Relaxed structures: P63/mmc NbSe2(0001) on Fm-3m LiI(100)

5 cells of NbSe2(0001) on 3 of LiI(100), with [1-100] along [001]; the film is strained by +3.3% and −0.6% in the plane and −0.8% along its normal. The learned potential PET-MAD placed the film on the substrate, for up to three pairs of terminations. DFT then relaxed up to 6 Å on each side of the interface, with the rest of the substrate held and the rest of the film rigid, and the same atoms of each slab alone.

The interface (21 I, 21 Li, 10 Nb and 20 Se atoms), relaxed in r2SCAN+rVV10:
72
Lattice="4.2215 4.2215 0 -8.443 4.2215 0 0 0 44.8" pbc="T T F"
I -2.106 2.107 7.044
I -6.327 6.328 7.044
I -2.106 6.328 7.044
Li -8.438 4.223 7.309
Li -4.216 4.223 7.309
Li 0.005 4.223 7.309
Li -2.097 2.118 9.972
Li -6.319 6.339 9.972
Li -2.097 6.339 9.972
I -8.44 4.219 10.104
I -4.218 4.219 10.104
I 0.003 4.219 10.104
Li 0 0 13.022
I -2.111 2.111 13.022
I 2.111 2.111 13.022
Li -4.221 4.221 13.022
Li 0 4.221 13.022
I -2.111 6.332 13.022
I 0 0 16.007
Li -2.111 2.111 16.007
Li 2.111 2.111 16.007
I -4.221 4.221 16.007
I 0 4.221 16.007
Li -2.111 6.332 16.007
Li 0 0 18.992
I -2.111 2.111 18.992
I 2.111 2.111 18.992
Li -4.221 4.221 18.992
Li 0 4.221 18.992
I -2.111 6.332 18.992
I -0.001 0.002 21.925
I -4.21 4.233 21.92
I 0.001 4.221 21.925
Li -2.11 2.108 21.994
Li 2.109 2.111 21.995
Li -2.098 6.347 21.988
Li -4.202 4.242 24.733
Li -0.006 4.211 24.741
Li 4.212 4.215 24.745
I -2.113 2.102 24.945
I 2.102 2.108 24.946
I -2.077 6.365 24.922
Se -3.896 2.001 28.432
Se -0.492 2.856 28.424
Se 2.889 3.695 28.422
Se -6.41 4.515 28.432
Se -3.053 5.357 28.437
Nb 0.082 0.895 30.081
Nb -2.447 3.4 30.08
Nb 0.939 4.264 30.08
Nb -5.002 5.955 30.082
Nb -1.626 6.779 30.087
Se -3.884 1.996 31.727
Se -0.495 2.849 31.725
Se 2.883 3.692 31.727
Se -6.413 4.526 31.728
Se -3.046 5.362 31.728
Se -1.953 1.39 34.727
Se 1.424 2.234 34.727
Se -4.486 3.923 34.727
Se -1.109 4.767 34.727
Se -3.641 7.3 34.727
Nb 0.005 0.815 36.357
Nb -2.528 3.348 36.357
Nb 0.849 4.192 36.357
Nb -5.061 5.881 36.357
Nb -1.684 6.725 36.357
Se -1.955 1.389 38.008
Se 1.422 2.234 38.008
Se -4.488 3.922 38.008
Se -1.111 4.767 38.008
Se -3.644 7.3 38.008

The strained slab of P63/mmc NbSe2(0001) alone (10 Nb and 20 Se atoms), relaxed in r2SCAN+rVV10:
30
Lattice="4.2215 4.2215 0 -8.443 4.2215 0 0 0 23.04" pbc="T T F"
Se -3.884 2.006 6.721
Se -0.507 2.851 6.721
Se 2.87 3.695 6.721
Se -6.417 4.539 6.721
Se -3.04 5.383 6.721
Nb 0.075 0.891 8.381
Nb -2.458 3.424 8.382
Nb 0.919 4.268 8.382
Nb -4.991 5.957 8.382
Nb -1.614 6.801 8.382
Se -3.88 2.006 10.021
Se -0.503 2.851 10.021
Se 2.874 3.695 10.021
Se -6.413 4.539 10.021
Se -3.036 5.384 10.021
Se -1.907 1.439 12.979
Se 1.47 2.284 12.979
Se -4.44 3.972 12.979
Se -1.063 4.817 12.979
Se -3.596 7.349 12.979
Nb 0.05 0.865 14.609
Nb -2.483 3.398 14.609
Nb 0.895 4.242 14.609
Nb -5.016 5.931 14.609
Nb -1.638 6.775 14.609
Se -1.909 1.439 16.26
Se 1.468 2.283 16.26
Se -4.442 3.972 16.26
Se -1.065 4.816 16.26
Se -3.598 7.349 16.26
